Relaxed structures: P42/mnm MgF2(100) on C2/m Zn2V2O7(021)

6 cells of MgF2(100) on 2 of Zn2V2O7(021), with [012] along [11-2]; the film is strained by +2.9% and −3.5% in the plane and +0.8% along its normal. The learned potential PET-MAD placed the film on the substrate, for up to three pairs of terminations. DFT then relaxed up to 6 Å on each side of the interface, with the rest of the substrate held and the rest of the film rigid, and the same atoms of each slab alone.

The interface (96 F, 48 Mg, 84 O, 24 V and 24 Zn atoms), relaxed in r2SCAN+rVV10:
276
Lattice="4.4267 6.4144 0 -8.4696 6.4144 0 0 0 51.2" pbc="T T F"
O -3.42 5.713 6.638
O 3.028 5.713 6.638
O -5.553 4.731 8.033
O 0.895 4.731 8.033
V -3.593 5.232 8.123
V 2.855 5.232 8.123
O -6.79 7.348 8.084
O -0.342 7.348 8.084
Zn 1.151 2.752 8.448
O -3.49 3.383 8.401
Zn -0.87 9.166 8.448
O -5.511 9.797 8.401
O -1.8 5.158 8.682
O -3.821 11.573 8.682
V -6.717 5.83 8.785
V -0.268 5.83 8.785
Zn -2.253 2.13 8.999
Zn -4.274 8.544 8.999
O -4.038 6.627 9.15
O 2.41 6.627 9.15
O -0.398 2.641 9.604
O -2.419 9.055 9.604
O -6.402 5.936 10.485
O 0.046 5.936 10.485
O -2.477 2.116 11.059
O -4.498 8.53 11.059
Zn -4.509 6.421 11.165
Zn 1.939 6.421 11.165
V -0.273 2.527 11.35
V -2.294 8.942 11.35
O 1.443 2.941 11.527
O -3.202 4.928 11.544
O 3.246 4.928 11.544
O -0.578 9.356 11.527
O -0.305 0.972 11.921
O -2.327 7.386 11.921
V -3.368 3.301 11.997
V -5.389 9.715 11.997
Zn -7.597 5.775 12.063
Zn -1.149 5.775 12.063
O -0.956 3.747 12.388
O -2.978 10.161 12.388
O -5.629 6.456 12.852
O 0.819 6.456 12.852
O -3.224 3.057 13.665
O -5.246 9.471 13.665
O -1.354 5.757 14.137
O -3.375 12.172 14.137
Zn -1.203 3.712 14.447
Zn -3.224 10.127 14.447
V -5.504 6.202 14.528
V 0.944 6.202 14.528
O 0 2.147 14.701
O -2.022 8.562 14.701
O -3.825 6.567 14.849
O 2.623 6.567 14.849
O -5.629 4.573 14.996
O 0.819 4.573 14.996
V -0.125 0.518 15.169
Zn 2.022 3.008 15.25
V -2.147 6.932 15.169
Zn 0 9.422 15.25
O -6.297 7.377 15.56
O 0.151 7.377 15.56
O -2.405 3.663 16.032
O -4.426 10.078 16.032
O 0 0.264 16.846
O -2.022 6.679 16.846
O 1.871 2.965 17.318
O -0.151 9.379 17.318
Zn -6.448 7.334 17.628
Zn 0 7.334 17.628
V -2.28 3.409 17.709
V -4.301 9.824 17.709
O -5.246 5.769 17.881
O 1.202 5.769 17.881
O -0.601 3.775 18.029
O -2.623 10.189 18.029
O -4.426 8.194 18.177
O 2.022 8.194 18.177
V -5.371 4.14 18.35
V 1.077 4.14 18.35
Zn -3.224 6.63 18.43
Zn 3.224 6.63 18.43
O -3.073 4.585 18.74
O -5.095 10.999 18.74
O -7.65 7.285 19.213
O -1.202 7.285 19.213
O 1.202 3.886 20.026
O -0.819 10.3 20.026
O 2.8 6.548 20.469
O -3.481 6.554 20.461
Zn -3.316 4.566 20.802
Zn -5.259 10.943 20.774
V -7.49 6.966 20.866
V -1.122 7.047 20.888
O -4.265 9.23 20.877
O -2.118 2.955 20.971
O -3.345 11.724 21.152
O -1.26 5.392 21.259
O -5.89 7.227 21.379
Zn -0.18 3.729 21.483
O 0.494 7.47 21.46
V 2.244 7.772 21.535
V -4.159 7.74 21.562
Zn -1.988 10.319 21.609
O 0.012 1.683 21.772
O -2.075 8.221 21.753
O -4.604 4.741 22.379
O 2.492 4.284 22.591
O -4.129 7.644 23.316
O 2.457 7.655 23.272
O -2.872 10.1 23.361
O -0.057 3.721 23.507
O -1.239 6.673 23.849
Zn -0.127 1.69 23.953
O -2.426 4.166 23.977
V -4.118 4.318 23.969
V 1.888 4.064 24.099
O -7.555 6.331 24.131
Zn -2.342 8.287 24.07
Zn 0.724 7.563 24.167
O -0.391 9.177 24.213
O 1.008 5.61 24.417
O -6.759 8.752 24.447
V -0.893 5.134 24.459
Zn -5.681 7.11 24.513
V -3.401 11.113 24.624
O -4.487 5.534 25.106
O -5.031 10.572 25.097
O -2.379 10.643 25.817
F -1.081 2.28 26.069
O -1.038 5.233 26.085
F -2.706 7.566 26.145
F 0.49 7.846 26.169
F 1.362 4.166 26.447
F -5.907 6.936 26.604
F -4.273 12.303 26.777
Mg -4.06 6.332 27.107
Mg -1.069 7.051 27.229
Mg -5.344 10.675 27.259
Mg 0.272 2.941 27.393
Mg -6.923 5.344 27.427
Mg 1.94 8.117 27.401
F -5.098 4.866 28.067
F -2.385 5.904 28.183
F -3.645 10.192 28.166
F 0.644 6.897 28.323
F -6.453 9.103 28.264
F -0.855 1.659 28.435
F -3.006 3.203 28.564
F -1.443 8.541 28.575
F -0.184 4.281 28.744
F -4.338 7.516 28.697
F 2.725 5.351 28.84
F -7.201 6.403 28.973
Mg -0.326 9.935 29.521
Mg -1.917 4.606 29.611
Mg -3.181 8.871 29.561
Mg 0.999 5.625 29.72
Mg -6.043 7.838 29.688
Mg 3.929 6.716 29.759
F -3.635 4.876 30.512
F -2.041 10.27 30.468
F 0.675 1.712 30.613
F -0.75 5.95 30.562
F 2.172 7.017 30.611
F -4.889 9.205 30.556
F -1.496 3.298 31.05
F -2.811 7.582 31.045
F 0.063 8.641 31.015
F 1.403 4.359 31.11
F -5.69 6.537 31.12
F -4.176 11.853 31.142
Mg 0.26 2.986 31.983
Mg -3.975 6.193 31.983
Mg -1.088 7.262 31.983
Mg 1.799 8.331 31.983
Mg -5.323 10.469 31.983
Mg -2.436 11.538 31.983
F -0.895 1.607 32.883
F -5.129 4.814 32.883
F -2.242 5.883 32.883
F 0.645 6.952 32.883
F -6.477 9.091 32.883
F -3.59 10.16 32.883
F -3.013 3.212 33.395
F -0.126 4.281 33.395
F 2.761 5.35 33.395
F -7.248 6.419 33.395
F -4.361 7.488 33.395
F -1.473 8.557 33.395
Mg -1.858 4.589 34.296
Mg 1.029 5.659 34.296
Mg 3.916 6.728 34.296
Mg -6.093 7.797 34.296
Mg -3.205 8.866 34.296
Mg -0.318 9.935 34.296
F 0.645 1.691 35.196
F -3.59 4.898 35.196
F -0.703 5.967 35.196
F 2.185 7.036 35.196
F -4.937 9.174 35.196
F -2.05 10.243 35.196
F -1.473 3.294 35.707
F 1.414 4.363 35.707
F -5.708 6.501 35.707
F -2.821 7.57 35.707
F 0.067 8.639 35.707
F -4.168 11.846 35.707
Mg 0.26 2.986 36.607
Mg -3.975 6.193 36.607
Mg -1.088 7.262 36.607
Mg 1.799 8.331 36.607
Mg -5.323 10.469 36.607
Mg -2.436 11.538 36.607
F -0.895 1.607 37.507
F -5.129 4.814 37.507
F -2.242 5.883 37.507
F 0.645 6.952 37.507
F -6.477 9.091 37.507
F -3.59 10.16 37.507
F -3.013 3.212 38.019
F -0.126 4.281 38.019
F 2.761 5.35 38.019
F -7.248 6.419 38.019
F -4.361 7.488 38.019
F -1.473 8.557 38.019
Mg -1.858 4.589 38.92
Mg 1.029 5.659 38.92
Mg 3.916 6.728 38.92
Mg -6.093 7.797 38.92
Mg -3.205 8.866 38.92
Mg -0.318 9.935 38.92
F 0.637 1.715 39.803
F -3.598 4.922 39.803
F -0.711 5.991 39.803
F 2.176 7.06 39.803
F -4.946 9.198 39.803
F -2.059 10.267 39.803
F -1.485 3.326 40.377
F 1.402 4.396 40.377
F -5.72 6.534 40.377
F -2.833 7.603 40.377
F 0.054 8.672 40.377
F -4.181 11.879 40.377
Mg 0.263 2.983 41.248
Mg -3.972 6.19 41.248
Mg -1.085 7.259 41.248
Mg 1.803 8.328 41.248
Mg -5.32 10.467 41.248
Mg -2.432 11.536 41.248
F -0.87 1.548 42.106
F -5.104 4.755 42.106
F -2.217 5.824 42.106
F 0.67 6.893 42.106
F -6.452 9.031 42.106
F -3.565 10.101 42.106
F -2.975 3.093 42.776
F -0.088 4.162 42.776
F 2.799 5.231 42.776
F -7.21 6.3 42.776
F -4.323 7.369 42.776
F -1.436 8.438 42.776
Mg -1.88 4.645 43.608
Mg 1.007 5.714 43.608
Mg 3.894 6.783 43.608
Mg -6.115 7.852 43.608
Mg -3.228 8.921 43.608
Mg -0.34 9.99 43.608
F 0.701 1.485 44.561
F -3.534 4.692 44.561
F -0.647 5.761 44.561
F 2.24 6.83 44.561
F -4.881 8.969 44.561
F -1.994 10.038 44.561

The strained slab of P42/mnm MgF2(100) alone (96 F and 48 Mg atoms), relaxed in r2SCAN+rVV10:
144
Lattice="4.4267 6.4144 0 -8.4696 6.4144 0 0 0 32" pbc="T T F"
F -1.431 3.105 6.908
F 1.456 4.174 6.908
F -5.666 6.312 6.908
F -2.779 7.381 6.908
F 0.109 8.45 6.907
F -4.126 11.657 6.908
Mg 0.229 3.042 7.842
Mg -4.006 6.249 7.842
Mg -1.118 7.318 7.842
Mg 1.769 8.387 7.842
Mg -5.354 10.525 7.842
Mg -2.466 11.594 7.842
F -0.866 1.489 8.674
F -5.101 4.697 8.674
F -2.214 5.766 8.674
F 0.674 6.835 8.674
F -6.449 8.973 8.674
F -3.562 10.042 8.674
F -2.994 3.148 9.348
F -0.107 4.217 9.348
F 2.78 5.286 9.348
F -7.229 6.355 9.348
F -4.342 7.424 9.348
F -1.455 8.493 9.348
Mg -1.863 4.585 10.195
Mg 1.024 5.654 10.195
Mg 3.911 6.723 10.195
Mg -6.098 7.792 10.195
Mg -3.211 8.861 10.195
Mg -0.324 9.93 10.195
F 0.625 1.721 11.072
F -3.61 4.928 11.072
F -0.722 5.997 11.072
F 2.165 7.066 11.072
F -4.957 9.205 11.072
F -2.07 10.274 11.072
F -1.49 3.324 11.652
F 1.397 4.393 11.652
F -5.725 6.531 11.652
F -2.838 7.6 11.652
F 0.049 8.669 11.652
F -4.186 11.877 11.652
Mg 0.252 2.988 12.531
Mg -3.983 6.195 12.531
Mg -1.096 7.264 12.531
Mg 1.791 8.333 12.531
Mg -5.331 10.471 12.531
Mg -2.444 11.54 12.531
F -0.903 1.609 13.431
F -5.137 4.816 13.431
F -2.25 5.886 13.431
F 0.637 6.955 13.431
F -6.485 9.093 13.431
F -3.598 10.162 13.431
F -3.021 3.214 13.942
F -0.134 4.283 13.942
F 2.753 5.352 13.942
F -7.256 6.421 13.942
F -4.369 7.49 13.942
F -1.481 8.559 13.942
Mg -1.866 4.592 14.843
Mg 1.021 5.661 14.843
Mg 3.908 6.73 14.843
Mg -6.101 7.799 14.843
Mg -3.213 8.868 14.843
Mg -0.326 9.937 14.843
F 0.637 1.693 15.744
F -3.598 4.9 15.744
F -0.711 5.969 15.744
F 2.177 7.038 15.744
F -4.945 9.177 15.744
F -2.058 10.245 15.744
F -1.481 3.296 16.254
F 1.406 4.365 16.254
F -5.716 6.503 16.254
F -2.829 7.572 16.254
F 0.059 8.641 16.254
F -4.176 11.849 16.254
Mg 0.252 2.988 17.155
Mg -3.983 6.195 17.155
Mg -1.096 7.264 17.155
Mg 1.791 8.333 17.155
Mg -5.331 10.471 17.155
Mg -2.444 11.54 17.155
F -0.903 1.609 18.055
F -5.137 4.816 18.055
F -2.25 5.886 18.055
F 0.637 6.955 18.055
F -6.485 9.093 18.055
F -3.598 10.162 18.055
F -3.021 3.214 18.567
F -0.134 4.283 18.567
F 2.753 5.352 18.567
F -7.256 6.421 18.567
F -4.369 7.49 18.567
F -1.481 8.559 18.567
Mg -1.866 4.592 19.467
Mg 1.021 5.661 19.467
Mg 3.908 6.73 19.467
Mg -6.101 7.799 19.467
Mg -3.213 8.868 19.467
Mg -0.326 9.937 19.467
F 0.629 1.717 20.351
F -3.606 4.924 20.351
F -0.719 5.993 20.351
F 2.168 7.062 20.351
F -4.954 9.2 20.351
F -2.067 10.269 20.351
F -1.493 3.329 20.925
F 1.394 4.398 20.925
F -5.728 6.536 20.925
F -2.841 7.605 20.925
F 0.046 8.674 20.925
F -4.189 11.881 20.925
Mg 0.255 2.985 21.796
Mg -3.98 6.192 21.796
Mg -1.093 7.262 21.796
Mg 1.794 8.331 21.796
Mg -5.327 10.469 21.796
Mg -2.44 11.538 21.796
F -0.878 1.55 22.654
F -5.112 4.757 22.654
F -2.225 5.826 22.654
F 0.662 6.896 22.654
F -6.46 9.034 22.654
F -3.573 10.103 22.654
F -2.983 3.095 23.324
F -0.096 4.164 23.324
F 2.791 5.233 23.324
F -7.218 6.302 23.324
F -4.331 7.371 23.324
F -1.444 8.44 23.324
Mg -1.888 4.647 24.155
Mg 0.999 5.716 24.155
Mg 3.886 6.785 24.155
Mg -6.123 7.854 24.155
Mg -3.236 8.924 24.155
Mg -0.348 9.992 24.155
F 0.693 1.487 25.108
F -3.542 4.694 25.108
F -0.655 5.763 25.108
F 2.232 6.833 25.108
F -4.889 8.971 25.108
F -2.002 10.04 25.108
